Relaxed point defects in Nb3Si (Pm-3n)

Each is one defect in a periodic cell, named by the atoms that it adds and removes. Nearby atoms may have rearranged, and its site needn't be the most stable one. Unless it was free, the lattice is the bulk crystal's, which may come from another functional.

One interstitial Li atom (LiNb48Si16), relaxed in r2SCAN with the lattice free:
65
Lattice="10.2384 0.0032 0.0032 0.0032 10.2384 -0.0032 0.0032 -0.0032 10.2384" pbc="T T T"
Nb 7.682 1.308 0.026
Nb 2.61 3.798 0.037
Si 0.015 5.125 0.009
Nb 7.678 6.43 0.021
Nb 7.693 8.955 0.01
Si 10.141 10.204 0.029
Nb 2.592 9.014 0.055
Li 3.84 1.287 1.289
Nb 10.237 2.553 1.271
Nb 5.455 2.901 1.289
Nb 5.107 7.684 1.306
Nb 10.235 7.682 1.289
Nb 1.329 0.036 2.519
Nb 6.352 0.057 2.54
Si 2.519 7.585 2.545
Si 7.781 2.547 2.614
Nb 1.27 5.136 2.564
Nb 3.861 5.129 2.552
Nb 8.983 5.125 2.556
Nb 6.418 5.158 2.602
Si 7.681 7.7 2.565
Nb 8.963 10.216 2.599
Si 2.456 2.672 2.673
Nb 3.844 9.911 2.899
Nb 5.092 2.517 3.8
Nb 10.238 7.693 3.845
Nb 10.23 2.566 3.862
Nb 5.157 7.655 3.863
Si 0.003 0.008 5.114
Nb 2.577 1.266 5.13
Nb 7.688 1.287 5.136
Nb 7.676 3.843 5.133
Nb 2.565 3.858 5.138
Si 0.005 5.123 5.124
Si 5.12 5.112 5.126
Nb 2.576 6.383 5.123
Nb 7.695 6.406 5.14
Nb 7.688 8.97 5.121
Si 5.166 0.028 5.229
Nb 2.53 8.948 5.156
Nb 0.006 2.551 6.384
Nb 5.154 2.597 6.408
Nb 5.111 7.688 6.428
Nb 10.231 7.674 6.408
Si 2.584 2.609 7.586
Nb 3.823 0.021 7.686
Nb 6.414 0.008 7.678
Nb 8.939 0.02 7.692
Si 7.669 2.563 7.689
Nb 1.288 5.128 7.692
Nb 3.844 5.131 7.68
Nb 6.4 5.119 7.683
Nb 8.963 5.139 7.676
Si 2.567 7.685 7.699
Si 7.683 7.687 7.688
Nb 1.27 10.209 7.653
Nb 5.074 2.536 9.016
Nb 10.211 2.601 8.953
Nb 0.012 7.678 8.968
Nb 5.122 7.673 8.953
Nb 2.23 1.284 9.913
Si 5.232 10.138 10.139
Nb 7.714 3.861 10.213
Si 5.103 5.225 10.202
Nb 2.534 6.403 10.214
